Relaxed structures: Sc5Sb4Se

In Sc5Sb4Se, a fraction x of the Sb atoms was replaced by As. Every composition used one cell of 20 atoms with 8 of these sites, and the atoms and the lattice relaxed.

Sc5Sb4Se (I4/m), relaxed in HISS:
{"group": "I4/m", "cell": {"a": 9.136, "c": 5.805}, "sites": [["Sb", "8h", 0.0972, 0.6997, 0], ["Sc", "2a", 0, 0, 0], ["Sc", "8h", 0.0998, 0.7068, 0.5], ["Se", "2b", 0, 0, 0.5]]}

Sc10Sb5As3Se2 (Pm), relaxed in PBEsol:
{"group": "Pm", "cell": {"a": 8.853, "b": 5.632, "c": 8.862, "beta": 90.34}, "sites": [["As", "1a", 0.9008, 0, 0.6996], ["As", "1b", 0.4065, 0.5, 0.2037], ["As", "1b", 0.5961, 0.5, 0.7961], ["Sb", "1a", 0.0921, 0, 0.2957], ["Sb", "1a", 0.3069, 0, 0.9017], ["Sb", "1a", 0.7019, 0, 0.1023], ["Sb", "1b", 0.1959, 0.5, 0.6031], ["Sb", "1b", 0.8045, 0.5, 0.3955], ["Sc", "1a", 0.1934, 0, 0.602], ["Sc", "1a", 0.4009, 0, 0.2099], ["Sc", "1a", 0.6121, 0, 0.7911], ["Sc", "1a", 0.791, 0, 0.4167], ["Sc", "1a", 0.998, 0, 0.9846], ["Sc", "1b", 0.1153, 0.5, 0.2872], ["Sc", "1b", 0.3105, 0.5, 0.9103], ["Sc", "1b", 0.501, 0.5, 0.5007], ["Sc", "1b", 0.691, 0.5, 0.0876], ["Sc", "1b", 0.8864, 0.5, 0.7103], ["Se", "1a", 0.4954, 0, 0.5042], ["Se", "1b", 0.0003, 0.5, 0.9976]]}

Sc10Sb5As3Se2 (Pm), relaxed in HSE06:
{"group": "Pm", "cell": {"a": 8.946, "b": 5.69, "c": 8.954, "beta": 90.31}, "sites": [["As", "1a", 0.2991, 0, 0.1006], ["As", "1b", 0.2044, 0.5, 0.4024], ["As", "1b", 0.7958, 0.5, 0.5947], ["Sb", "1a", 0.0987, 0, 0.6943], ["Sb", "1a", 0.7049, 0, 0.906], ["Sb", "1a", 0.8979, 0, 0.2978], ["Sb", "1b", 0.3966, 0.5, 0.803], ["Sb", "1b", 0.6041, 0.5, 0.1969], ["Sc", "1a", 0.0148, 0, 0.0025], ["Sc", "1a", 0.2075, 0, 0.3885], ["Sc", "1a", 0.3974, 0, 0.8093], ["Sc", "1a", 0.5841, 0, 0.2061], ["Sc", "1a", 0.7919, 0, 0.599], ["Sc", "1b", 0.0909, 0.5, 0.6869], ["Sc", "1b", 0.2912, 0.5, 0.1131], ["Sc", "1b", 0.4993, 0.5, 0.4991], ["Sc", "1b", 0.7111, 0.5, 0.8853], ["Sc", "1b", 0.9108, 0.5, 0.3113], ["Se", "1a", 0.4963, 0, 0.5035], ["Se", "1b", 0.003, 0.5, 0.9998]]}

Sc10Sb5As3Se2 (Pm), relaxed in HISS:
{"group": "Pm", "cell": {"a": 8.938, "b": 5.688, "c": 8.956, "beta": 90.28}, "sites": [["As", "1a", 0.2987, 0, 0.1012], ["As", "1b", 0.2046, 0.5, 0.4017], ["As", "1b", 0.7957, 0.5, 0.5953], ["Sb", "1a", 0.0988, 0, 0.6948], ["Sb", "1a", 0.7051, 0, 0.9052], ["Sb", "1a", 0.8979, 0, 0.2977], ["Sb", "1b", 0.3964, 0.5, 0.8026], ["Sb", "1b", 0.604, 0.5, 0.1974], ["Sc", "1a", 0.0145, 0, 0.0027], ["Sc", "1a", 0.2073, 0, 0.3889], ["Sc", "1a", 0.3972, 0, 0.8103], ["Sc", "1a", 0.5844, 0, 0.205], ["Sc", "1a", 0.7924, 0, 0.5986], ["Sc", "1b", 0.0911, 0.5, 0.6858], ["Sc", "1b", 0.2916, 0.5, 0.1128], ["Sc", "1b", 0.4993, 0.5, 0.4992], ["Sc", "1b", 0.7107, 0.5, 0.8858], ["Sc", "1b", 0.9105, 0.5, 0.3122], ["Se", "1a", 0.4966, 0, 0.5029], ["Se", "1b", 0.0031, 0.5, 0.9999]]}

Sc10Sb3As5Se2 (Pm), relaxed in PBEsol:
{"group": "Pm", "cell": {"a": 8.728, "b": 5.549, "c": 8.741, "beta": 90.13}, "sites": [["As", "1a", 0.2982, 0, 0.0957], ["As", "1a", 0.7046, 0, 0.9066], ["As", "1b", 0.2003, 0.5, 0.4005], ["As", "1b", 0.6024, 0.5, 0.1974], ["As", "1b", 0.7923, 0.5, 0.6001], ["Sb", "1a", 0.1041, 0, 0.6958], ["Sb", "1a", 0.8966, 0, 0.3052], ["Sb", "1b", 0.3978, 0.5, 0.7973], ["Sc", "1a", 0.0002, 0, 0.001], ["Sc", "1a", 0.2117, 0, 0.3866], ["Sc", "1a", 0.4125, 0, 0.8099], ["Sc", "1a", 0.5903, 0, 0.1927], ["Sc", "1a", 0.7882, 0, 0.6135], ["Sc", "1b", 0.0868, 0.5, 0.6901], ["Sc", "1b", 0.3038, 0.5, 0.1132], ["Sc", "1b", 0.5027, 0.5, 0.486], ["Sc", "1b", 0.7068, 0.5, 0.9022], ["Sc", "1b", 0.8971, 0.5, 0.3052], ["Se", "1a", 0.5, 0, 0.4989], ["Se", "1b", 0.0036, 0.5, 0.002]]}

Sc10Sb3As5Se2 (Pm), relaxed in HSE06:
{"group": "Pm", "cell": {"a": 8.811, "b": 5.605, "c": 8.839, "beta": 90.08}, "sites": [["As", "1a", 0.2979, 0, 0.0974], ["As", "1a", 0.705, 0, 0.9056], ["As", "1b", 0.2013, 0.5, 0.3992], ["As", "1b", 0.6021, 0.5, 0.1981], ["As", "1b", 0.7921, 0.5, 0.6008], ["Sb", "1a", 0.1039, 0, 0.6969], ["Sb", "1a", 0.8963, 0, 0.3042], ["Sb", "1b", 0.398, 0.5, 0.7971], ["Sc", "1a", 0.0004, 0, 0.0009], ["Sc", "1a", 0.2101, 0, 0.3873], ["Sc", "1a", 0.4111, 0, 0.8124], ["Sc", "1a", 0.5913, 0, 0.1909], ["Sc", "1a", 0.7897, 0, 0.6132], ["Sc", "1b", 0.0881, 0.5, 0.6873], ["Sc", "1b", 0.305, 0.5, 0.1131], ["Sc", "1b", 0.5028, 0.5, 0.4866], ["Sc", "1b", 0.7054, 0.5, 0.9019], ["Sc", "1b", 0.8963, 0.5, 0.3071], ["Se", "1a", 0.5003, 0, 0.4983], ["Se", "1b", 0.0027, 0.5, 0.0019]]}

Sc10Sb3As5Se2 (Pm), relaxed in HISS:
{"group": "Pm", "cell": {"a": 8.804, "b": 5.602, "c": 8.835, "beta": 90.07}, "sites": [["As", "1a", 0.2979, 0, 0.098], ["As", "1a", 0.705, 0, 0.9052], ["As", "1b", 0.2017, 0.5, 0.3987], ["As", "1b", 0.6021, 0.5, 0.1983], ["As", "1b", 0.7921, 0.5, 0.6012], ["Sb", "1a", 0.1039, 0, 0.6972], ["Sb", "1a", 0.8963, 0, 0.3039], ["Sb", "1b", 0.398, 0.5, 0.797], ["Sc", "1a", 0.0005, 0, 0.0009], ["Sc", "1a", 0.2098, 0, 0.3876], ["Sc", "1a", 0.4109, 0, 0.8131], ["Sc", "1a", 0.5915, 0, 0.1902], ["Sc", "1a", 0.79, 0, 0.613], ["Sc", "1b", 0.0885, 0.5, 0.6864], ["Sc", "1b", 0.3052, 0.5, 0.113], ["Sc", "1b", 0.5029, 0.5, 0.4867], ["Sc", "1b", 0.7051, 0.5, 0.9021], ["Sc", "1b", 0.8961, 0.5, 0.3077], ["Se", "1a", 0.5004, 0, 0.498], ["Se", "1b", 0.0023, 0.5, 0.0019]]}

Sc10SbAs7Se2 (Pm), relaxed in PBEsol:
{"group": "Pm", "cell": {"a": 8.607, "b": 5.457, "c": 8.616, "beta": 90.01}, "sites": [["As", "1a", 0.3011, 0, 0.903], ["As", "1a", 0.7058, 0, 0.0984], ["As", "1a", 0.8962, 0, 0.6965], ["As", "1b", 0.2012, 0.5, 0.6031], ["As", "1b", 0.4002, 0.5, 0.2017], ["As", "1b", 0.6013, 0.5, 0.7985], ["As", "1b", 0.7971, 0.5, 0.3988], ["Sb", "1a", 0.1013, 0, 0.2983], ["Sc", "1a", 0.1975, 0, 0.6144], ["Sc", "1a", 0.4118, 0, 0.1919], ["Sc", "1a", 0.6018, 0, 0.8049], ["Sc", "1a", 0.7909, 0, 0.4009], ["Sc", "1a", 0.9969, 0, 0.9863], ["Sc", "1b", 0.1021, 0.5, 0.3065], ["Sc", "1b", 0.3064, 0.5, 0.8987], ["Sc", "1b", 0.5001, 0.5, 0.5008], ["Sc", "1b", 0.6951, 0.5, 0.1011], ["Sc", "1b", 0.8972, 0.5, 0.695], ["Se", "1a", 0.4955, 0, 0.5024], ["Se", "1b", 0.0003, 0.5, 0.9988]]}

Sc10SbAs7Se2 (Pm), relaxed in HSE06:
{"group": "Pm", "cell": {"a": 8.693, "b": 5.511, "c": 8.704, "beta": 90.02}, "sites": [["As", "1a", 0.3006, 0, 0.902], ["As", "1a", 0.7056, 0, 0.0989], ["As", "1a", 0.896, 0, 0.6974], ["As", "1b", 0.2016, 0.5, 0.6039], ["As", "1b", 0.4003, 0.5, 0.2019], ["As", "1b", 0.6016, 0.5, 0.7983], ["As", "1b", 0.7965, 0.5, 0.3987], ["Sb", "1a", 0.1018, 0, 0.2979], ["Sc", "1a", 0.1962, 0, 0.6143], ["Sc", "1a", 0.4109, 0, 0.1901], ["Sc", "1a", 0.6022, 0, 0.8061], ["Sc", "1a", 0.7927, 0, 0.4006], ["Sc", "1a", 0.9968, 0, 0.9869], ["Sc", "1b", 0.1029, 0.5, 0.3084], ["Sc", "1b", 0.3076, 0.5, 0.8983], ["Sc", "1b", 0.5, 0.5, 0.5007], ["Sc", "1b", 0.6939, 0.5, 0.1017], ["Sc", "1b", 0.8966, 0.5, 0.6935], ["Se", "1a", 0.4963, 0, 0.5022], ["Se", "1b", 0.0001, 0.5, 0.9983]]}

Sc10SbAs7Se2 (Pm), relaxed in HISS:
{"group": "Pm", "cell": {"a": 8.686, "b": 5.507, "c": 8.697, "beta": 90.02}, "sites": [["As", "1a", 0.3005, 0, 0.9016], ["As", "1a", 0.7055, 0, 0.0991], ["As", "1a", 0.8959, 0, 0.6977], ["As", "1b", 0.2018, 0.5, 0.6041], ["As", "1b", 0.4003, 0.5, 0.2019], ["As", "1b", 0.6017, 0.5, 0.7982], ["As", "1b", 0.7963, 0.5, 0.3986], ["Sb", "1a", 0.102, 0, 0.2978], ["Sc", "1a", 0.1958, 0, 0.6143], ["Sc", "1a", 0.4107, 0, 0.1896], ["Sc", "1a", 0.6023, 0, 0.8064], ["Sc", "1a", 0.7932, 0, 0.4006], ["Sc", "1a", 0.9967, 0, 0.987], ["Sc", "1b", 0.103, 0.5, 0.3088], ["Sc", "1b", 0.3079, 0.5, 0.8983], ["Sc", "1b", 0.4998, 0.5, 0.5007], ["Sc", "1b", 0.6937, 0.5, 0.1019], ["Sc", "1b", 0.8965, 0.5, 0.6931], ["Se", "1a", 0.4966, 0, 0.5022], ["Se", "1b", 0.9999, 0.5, 0.9981]]}

Sc5As4Se (I4/m), relaxed in HSE06:
{"group": "I4/m", "cell": {"a": 8.635, "c": 5.461}, "sites": [["As", "8h", 0.1016, 0.7017, 0], ["Sc", "2a", 0, 0, 0], ["Sc", "8h", 0.1023, 0.6937, 0.5], ["Se", "2b", 0, 0, 0.5]]}

Sc5As4Se (I4/m), relaxed in HISS:
{"group": "I4/m", "cell": {"a": 8.627, "c": 5.456}, "sites": [["As", "8h", 0.1017, 0.7018, 0], ["Sc", "2a", 0, 0, 0], ["Sc", "8h", 0.1024, 0.6933, 0.5], ["Se", "2b", 0, 0, 0.5]]}
